Relaxed structures: Al3Sc(111) on Ta2C(01−12) (anti-CdI2 structure)

The metal film is strained to fit the substrate, and the learned potential PET-MAD placed it. DFT then relaxed the substrate's upper half and the film's two nearest planes, with the rest of the film rigid.

The substrate's slab alone (25 C and 50 Ta atoms), relaxed in r2SCAN+rVV10:
75
Lattice="-6.2056 7.2948 0 -9.3085 -7.2948 0 0 0 28.0245" pbc="T T F"
Ta -10.859 -1.873 5.5
Ta -7.756 -1.873 5.5
Ta -4.653 -1.872 5.5
Ta -7.756 5.422 5.5
Ta -4.653 5.422 5.5
C -12.41 -3.366 5.597
C -9.307 -3.366 5.597
C -6.204 -3.366 5.597
C -9.307 3.929 5.597
C -6.204 3.929 5.597
Ta -10.858 -4.801 6.101
Ta -7.756 -4.801 6.101
Ta -10.858 2.494 6.101
Ta -7.756 2.494 6.101
Ta -4.653 2.494 6.101
Ta -9.308 -7.133 7.158
Ta -12.411 0.162 7.158
Ta -9.308 0.162 7.158
Ta -6.205 0.162 7.158
Ta -3.102 0.162 7.158
C -13.962 -1.349 7.527
C -10.859 -1.349 7.527
C -7.756 -1.349 7.527
C -4.653 -1.349 7.527
C -7.756 5.945 7.527
Ta -12.411 -2.846 7.847
Ta -9.308 -2.846 7.847
Ta -6.205 -2.846 7.847
Ta -9.308 4.449 7.847
Ta -6.205 4.449 7.847
Ta -10.86 -5.164 8.99
Ta -7.757 -5.164 8.99
Ta -10.86 2.131 8.99
Ta -7.757 2.131 8.99
Ta -4.654 2.131 8.99
C -9.309 -6.671 9.308
C -12.411 0.624 9.308
C -9.309 0.624 9.308
C -6.206 0.624 9.308
C -3.103 0.624 9.308
Ta -13.963 -0.878 9.62
Ta -10.86 -0.878 9.62
Ta -7.757 -0.878 9.62
Ta -4.654 -0.878 9.62
Ta -1.551 -0.878 9.62
Ta -12.411 -3.196 10.766
Ta -9.308 -3.196 10.766
Ta -6.205 -3.196 10.766
Ta -9.308 4.098 10.766
Ta -6.205 4.098 10.766
C -10.86 -4.692 11.085
C -7.757 -4.692 11.085
C -10.86 2.602 11.085
C -7.757 2.602 11.085
C -4.654 2.602 11.085
Ta -9.309 -6.205 11.456
Ta -12.412 1.09 11.456
Ta -9.309 1.09 11.456
Ta -6.206 1.09 11.456
Ta -3.103 1.09 11.456
Ta -13.963 -1.243 12.513
Ta -10.86 -1.243 12.513
Ta -7.757 -1.243 12.513
Ta -4.654 -1.243 12.513
Ta -7.757 6.052 12.513
C -12.411 -2.677 13.014
C -9.309 -2.677 13.014
C -6.206 -2.677 13.014
C -9.309 4.617 13.014
C -6.206 4.617 13.014
Ta -10.86 -4.169 13.111
Ta -7.757 -4.169 13.111
Ta -10.86 3.126 13.111
Ta -7.757 3.126 13.111
Ta -4.654 3.126 13.111

The strained film alone (48 Al and 16 Sc atoms), relaxed in r2SCAN+rVV10:
64
Lattice="-6.2056 7.2948 0 -9.3085 -7.2948 0 0 0 28.0245" pbc="T T F"
Al -6.134 -2.241 15.144
Al -11.564 -0.418 15.144
Al -1.48 1.406 15.144
Al -6.91 3.23 15.144
Al -11.217 -3.178 15.182
Al -8.788 -1.293 15.216
Al -14.218 0.531 15.216
Al -6.563 0.47 15.182
Al -11.993 2.293 15.182
Al -4.134 2.354 15.216
Al -9.563 4.178 15.216
Al -7.338 5.941 15.182
Sc -8.477 -4.045 15.327
Sc -3.823 -0.398 15.327
Sc -9.253 1.426 15.327
Sc -4.599 5.073 15.327
Al -7.39 -5.289 17.634
Al -10.165 -4.388 17.622
Al -7.763 -2.519 17.623
Al -2.736 -1.642 17.634
Al -13.193 -0.695 17.623
Al -5.511 -0.74 17.622
Al -8.166 0.182 17.634
Al -10.941 1.084 17.622
Al -3.109 1.129 17.623
Al -8.539 2.953 17.623
Al -3.512 3.829 17.634
Al -6.286 4.731 17.622
Sc -5.064 -3.466 17.675
Sc -10.494 -1.642 17.675
Sc -0.41 0.181 17.675
Sc -5.84 2.005 17.675
Al -9.07 -5.597 20.025
Al -6.743 -3.773 20.025
Al -9.458 -2.861 20.025
Al -12.173 -1.949 20.025
Al -4.416 -1.949 20.025
Sc -7.131 -1.037 20.025
Al -9.846 -0.126 20.025
Al -2.089 -0.126 20.025
Sc -12.561 0.786 20.025
Al -4.804 0.786 20.025
Al -7.519 1.698 20.025
Al -10.234 2.61 20.025
Sc -2.477 2.61 20.025
Al -5.192 3.522 20.025
Sc -7.907 4.434 20.025
Al -5.58 6.257 20.025
Sc -8.424 -4.077 22.38
Al -11.139 -3.165 22.38
Al -6.097 -2.253 22.38
Al -8.812 -1.342 22.38
Al -11.527 -0.43 22.38
Sc -3.769 -0.43 22.38
Al -14.242 0.482 22.38
Al -6.484 0.482 22.38
Sc -9.2 1.394 22.38
Al -1.442 1.394 22.38
Al -11.914 2.306 22.38
Al -4.157 2.306 22.38
Al -6.872 3.218 22.38
Al -9.587 4.13 22.38
Sc -4.545 5.042 22.38
Al -7.26 5.953 22.38
